Relaxed crystal structures

RbLa2C6O6N6Cl (P63/m), relaxed in r2SCAN+rVV10:
{"group": "P6_3/m", "cell": {"a": 6.766, "c": 14.467}, "sites": [["Rb", "2c", "1/3", "2/3", 0.25], ["La", "4f", "1/3", "2/3", 0.5514], ["C", "12i", 0.0455, 0.2136, 0.0971], ["O", "12i", 0.0807, 0.417, 0.0844], ["N", "12i", 0.0464, 0.2221, 0.6004], ["Cl", "2d", "2/3", "1/3", 0.25]]}

RbOCN (Pbcm), relaxed in r2SCAN+rVV10:
{"group": "Pbcm", "cell": {"a": 6.176, "b": 6.259, "c": 7.266}, "sites": [["Rb", "4c", 0.2426, 0.25, 0], ["C", "4d", 0.7472, 0.2486, 0.25], ["O", "4d", 0.6098, 0.1088, 0.25], ["N", "4d", 0.8798, 0.386, 0.25]]}

CNCl (Pmmn), relaxed in r2SCAN+rVV10:
{"group": "Pmmn", "origin": 1, "cell": {"a": 5.367, "b": 3.77, "c": 5.652}, "sites": [["Cl", "2a", 0, 0, 0.1502], ["C", "2a", 0, 0, 0.4354], ["N", "2a", 0, 0, 0.6405]]}

C3N (C2/m), relaxed in r2SCAN+rVV10:
{"group": "C2/m", "cell": {"a": 8.376, "b": 4.835, "c": 3.544, "beta": 114.05}, "sites": [["N", "4i", 0.3347, 0, 0.0082], ["C", "4i", 0.1671, 0, 0.0027], ["C", "8j", 0.0835, 0.2499, 0.0013]]}

C (R-3m), no spin, relaxed in r2SCAN+rVV10:
{"group": "R-3m", "cell": {"a": 2.455, "c": 10.049}, "sites": [["C", "6c", 0, 0, 0.1667]]}

C69N4 (R3), relaxed in r2SCAN+rVV10:
{"group": "R3", "cell": {"a": 14.909, "c": 9.931}, "sites": [["N", "3a", "1/3", "2/3", -0.0041], ["N", "9b", 0.095, 0.1048, 0.0045], ["C", "9b", 0.0274, 0.7283, -0.0003], ["C", "9b", 0.0547, 0.4581, -0.0008], ["C", "9b", 0.0847, 0.1884, 0.0021], ["C", "9b", 0.135, 0.6475, -0.002], ["C", "9b", 0.1631, 0.3794, -0.001], ["C", "9b", 0.1874, 0.1112, 0.0023], ["C", "9b", 0.2445, 0.5685, -0.0033], ["C", "9b", 0.2936, 0.0268, 0.0009], ["C", "9b", 0.3787, 0.2171, 0.0006], ["C", "9b", 0.4609, 0.407, 0], ["C", "9b", 0.485, 0.1349, 0.0008], ["C", "9b", 0.5679, 0.325, 0.0014], ["C", "9b", 0.3619, 0.3982, -0.0009], ["C", "9b", 0.3858, 0.1261, 0.0007], ["C", "9b", 0.4131, 0.8549, -0.0024], ["C", "9b", 0.4692, 0.3163, 0.0006], ["C", "9b", 0.4941, 0.0447, 0], ["C", "9b", 0.521, 0.7746, -0.0025], ["C", "9b", 0.5758, 0.2341, 0.0014], ["C", "9b", 0.632, 0.6953, -0.0003], ["C", "9b", 0.71, 0.8829, -0.0002], ["C", "9b", 0.791, 0.0712, 0.0004], ["C", "9b", 0.8233, 0.8056, 0.0022]]}

C12N (R-3), relaxed in r2SCAN+rVV10:
{"group": "R-3", "cell": {"a": 8.809, "c": 9.955}, "sites": [["N", "6c", 0, 0, 0.3323], ["C", "18f", 0.4087, 0.972, -0.0002], ["C", "18f", 0.4879, 0.2825, 0.0005], ["C", "18f", 0.6405, 0.8977, -0.0003], ["C", "18f", 0.8723, 0.8195, 0]]}

C19N (P-1), relaxed in r2SCAN+rVV10:
{"group": "P-1", "cell": {"a": 12.236, "b": 16.957, "c": 6.052, "alpha": 35.92, "beta": 78.25, "gamma": 90}, "sites": [["N", "2i", -0.0004, 0.9151, 0.0048], ["N", "2i", 0.4995, 0.2901, 0.005], ["C", "2i", 0.1989, 0.9171, 0.0011], ["C", "2i", 0.4005, 0.9166, -0.0009], ["C", "2i", 0.5997, 0.9166, -0.001], ["C", "2i", 0.801, 0.9175, -0.0002], ["C", "2i", 0.099, 0.0414, -0.0004], ["C", "2i", 0.2996, 0.0414, 0.0006], ["C", "2i", 0.4999, 0.0416, 0.0007], ["C", "2i", 0.7004, 0.0416, 0], ["C", "2i", 0.9012, 0.0417, -0.0015], ["C", "2i", 0, 0.1663, -0.0008], ["C", "2i", 0.2004, 0.1661, 0.0013], ["C", "2i", 0.4004, 0.1664, 0.0024], ["C", "2i", 0.5993, 0.1666, 0.0018], ["C", "2i", 0.7995, 0.1666, -0.0006], ["C", "2i", 0.0995, 0.2906, 0.0021], ["C", "2i", 0.3006, 0.2909, 0.0021], ["C", "2i", 0.6991, 0.2911, 0.0014], ["C", "2i", 0.9003, 0.2911, 0.0002], ["C", "2i", -0.0001, 0.4165, 0.0009], ["C", "2i", 0.2, 0.4162, 0.0012], ["C", "2i", 0.4003, 0.416, -0.0002], ["C", "2i", 0.5996, 0.4156, 0.0012], ["C", "2i", 0.7998, 0.4164, 0.0003], ["C", "2i", 0.0998, 0.5416, 0.0001], ["C", "2i", 0.3003, 0.5422, -0.0006], ["C", "2i", 0.5, 0.5411, 0], ["C", "2i", 0.6997, 0.5419, 0.0003], ["C", "2i", 0.9003, 0.5418, -0.0009], ["C", "2i", 0.0001, 0.6672, -0.001], ["C", "2i", 0.2006, 0.6669, -0.0005], ["C", "2i", 0.4006, 0.6677, -0.0023], ["C", "2i", 0.5997, 0.6675, -0.0016], ["C", "2i", 0.7997, 0.6673, -0.0019], ["C", "2i", 0.0993, 0.7921, 0.0007], ["C", "2i", 0.2992, 0.7925, -0.0009], ["C", "2i", 0.5003, 0.7922, -0.003], ["C", "2i", 0.7011, 0.7929, -0.002], ["C", "2i", 0.9008, 0.7928, -0.0014]]}

C21N (P-1), relaxed in r2SCAN+rVV10:
{"group": "P-1", "cell": {"a": 8.828, "b": 12.952, "c": 6.486, "alpha": 147.22, "beta": 77.58, "gamma": 92.98}, "sites": [["N", "2i", 0.1208, 0.0784, 0.0054], ["C", "2i", 0.3921, 0.1221, 0.0025], ["C", "2i", 0.6668, 0.1661, 0.0002], ["C", "2i", 0.9391, 0.2111, 0.001], ["C", "2i", 0.2112, 0.2577, 0.0031], ["C", "2i", 0.4846, 0.3031, 0.0011], ["C", "2i", 0.7579, 0.3476, -0.0017], ["C", "2i", 0.0301, 0.3933, 0.0007], ["C", "2i", 0.3026, 0.4396, 0.0015], ["C", "2i", 0.5761, 0.4847, -0.0007], ["C", "2i", 0.8484, 0.53, -0.0013], ["C", "2i", 0.1215, 0.5763, 0.0013], ["C", "2i", 0.3937, 0.6216, 0.0009], ["C", "2i", 0.667, 0.6669, -0.0019], ["C", "2i", 0.9404, 0.7115, -0.0019], ["C", "2i", 0.2121, 0.7588, 0.0007], ["C", "2i", 0.4861, 0.8028, -0.0013], ["C", "2i", 0.759, 0.8476, -0.0038], ["C", "2i", 0.0302, 0.8946, -0.0017], ["C", "2i", 0.3014, 0.94, 0.0006], ["C", "2i", 0.575, 0.9848, -0.0008], ["C", "2i", 0.85, 0.0295, -0.0009]]}

C21N (P-1), no spin, relaxed in r2SCAN+rVV10:
{"group": "P-1", "cell": {"a": 8.829, "b": 12.951, "c": 6.057, "alpha": 117.07, "beta": 43.69, "gamma": 92.98}, "sites": [["N", "2i", 0.1191, 0.0771, 0.0048], ["C", "2i", 0.3927, 0.1209, -0.0009], ["C", "2i", 0.6672, 0.1659, -0.0008], ["C", "2i", 0.9387, 0.2109, 0.001], ["C", "2i", 0.2112, 0.2566, 0.0005], ["C", "2i", 0.4852, 0.3025, -0.0009], ["C", "2i", 0.7582, 0.3483, -0.0009], ["C", "2i", 0.0301, 0.3931, -0.0001], ["C", "2i", 0.3028, 0.4389, -0.0002], ["C", "2i", 0.5761, 0.4849, -0.0001], ["C", "2i", 0.8484, 0.5305, 0], ["C", "2i", 0.1215, 0.5757, 0.0003], ["C", "2i", 0.3933, 0.6213, 0.0008], ["C", "2i", 0.6667, 0.6677, 0.0003], ["C", "2i", 0.9405, 0.7121, -0.0006], ["C", "2i", 0.2119, 0.7585, 0.0007], ["C", "2i", 0.4852, 0.8036, 0.0015], ["C", "2i", 0.759, 0.849, -0.0009], ["C", "2i", 0.0308, 0.8949, -0.0016], ["C", "2i", 0.3011, 0.9398, 0.0008], ["C", "2i", 0.5748, 0.9852, 0.0002], ["C", "2i", 0.8502, 0.0298, -0.0006]]}

C21N (P-1), relaxed in r2SCAN+rVV10:
{"group": "P-1", "cell": {"a": 8.829, "b": 12.951, "c": 6.057, "alpha": 117.07, "beta": 43.69, "gamma": 92.98}, "sites": [["N", "2i", 0.1191, 0.0771, 0.0048], ["C", "2i", 0.3927, 0.1209, -0.0009], ["C", "2i", 0.6672, 0.1659, -0.0008], ["C", "2i", 0.9387, 0.2109, 0.001], ["C", "2i", 0.2112, 0.2566, 0.0005], ["C", "2i", 0.4852, 0.3025, -0.0009], ["C", "2i", 0.7582, 0.3483, -0.0009], ["C", "2i", 0.0301, 0.3931, -0.0001], ["C", "2i", 0.3028, 0.4389, -0.0002], ["C", "2i", 0.5761, 0.4849, -0.0001], ["C", "2i", 0.8484, 0.5305, 0], ["C", "2i", 0.1215, 0.5757, 0.0003], ["C", "2i", 0.3933, 0.6213, 0.0008], ["C", "2i", 0.6667, 0.6677, 0.0003], ["C", "2i", 0.9405, 0.7121, -0.0006], ["C", "2i", 0.2119, 0.7585, 0.0007], ["C", "2i", 0.4852, 0.8036, 0.0015], ["C", "2i", 0.759, 0.849, -0.0009], ["C", "2i", 0.0308, 0.8949, -0.0016], ["C", "2i", 0.3011, 0.9398, 0.0008], ["C", "2i", 0.5748, 0.9852, 0.0002], ["C", "2i", 0.8502, 0.0298, -0.0006]]}

C21N (P-1), relaxed in r2SCAN:
{"group": "P-1", "cell": {"a": 8.831, "b": 12.954, "c": 6.173, "alpha": 116.7, "beta": 44.72, "gamma": 92.98}, "sites": [["N", "2i", 0.1202, 0.0767, 0.0026], ["C", "2i", 0.3928, 0.1209, -0.0009], ["C", "2i", 0.6673, 0.1659, -0.0009], ["C", "2i", 0.9391, 0.2108, 0.0002], ["C", "2i", 0.2115, 0.2565, 0.0001], ["C", "2i", 0.4853, 0.3025, -0.001], ["C", "2i", 0.7582, 0.3483, -0.0009], ["C", "2i", 0.0302, 0.3931, -0.0002], ["C", "2i", 0.3029, 0.4389, -0.0002], ["C", "2i", 0.5761, 0.4849, -0.0001], ["C", "2i", 0.8483, 0.5304, 0], ["C", "2i", 0.1215, 0.5757, 0.0004], ["C", "2i", 0.3933, 0.6213, 0.0009], ["C", "2i", 0.6665, 0.6677, 0.0005], ["C", "2i", 0.9402, 0.7122, -0.0001], ["C", "2i", 0.2118, 0.7585, 0.0008], ["C", "2i", 0.4852, 0.8036, 0.0014], ["C", "2i", 0.7586, 0.8491, -0.0002], ["C", "2i", 0.0304, 0.8951, -0.0007], ["C", "2i", 0.3011, 0.9398, 0.0007], ["C", "2i", 0.5749, 0.9852, 0.0001], ["C", "2i", 0.8501, 0.0299, -0.0005]]}

C21N (P-1), relaxed in r2SCAN+rVV10:
{"group": "P-1", "cell": {"a": 8.824, "b": 12.959, "c": 6.176, "alpha": 118.49, "beta": 44.02, "gamma": 93.04}, "sites": [["N", "2i", 0.027, 0.8948, 0.007], ["C", "2i", 0.1209, 0.0742, -0.0025], ["C", "2i", 0.3942, 0.1201, -0.0022], ["C", "2i", 0.6684, 0.1654, -0.0035], ["C", "2i", 0.9421, 0.2102, -0.0049], ["C", "2i", 0.2141, 0.2562, -0.0036], ["C", "2i", 0.4875, 0.3017, -0.0042], ["C", "2i", 0.7602, 0.3476, -0.0032], ["C", "2i", 0.0307, 0.3929, -0.0018], ["C", "2i", 0.3034, 0.4389, -0.0009], ["C", "2i", 0.5763, 0.4849, -0.0003], ["C", "2i", 0.8486, 0.5309, 0.0001], ["C", "2i", 0.12, 0.576, 0.002], ["C", "2i", 0.3919, 0.6222, 0.003], ["C", "2i", 0.6652, 0.6683, 0.0033], ["C", "2i", 0.938, 0.7141, 0.0038], ["C", "2i", 0.209, 0.7593, 0.0044], ["C", "2i", 0.4824, 0.8045, 0.0041], ["C", "2i", 0.7573, 0.8502, 0.0031], ["C", "2i", 0.3005, 0.9402, 0.0018], ["C", "2i", 0.5764, 0.9848, 0.0001], ["C", "2i", 0.8509, 0.0296, -0.0012]]}
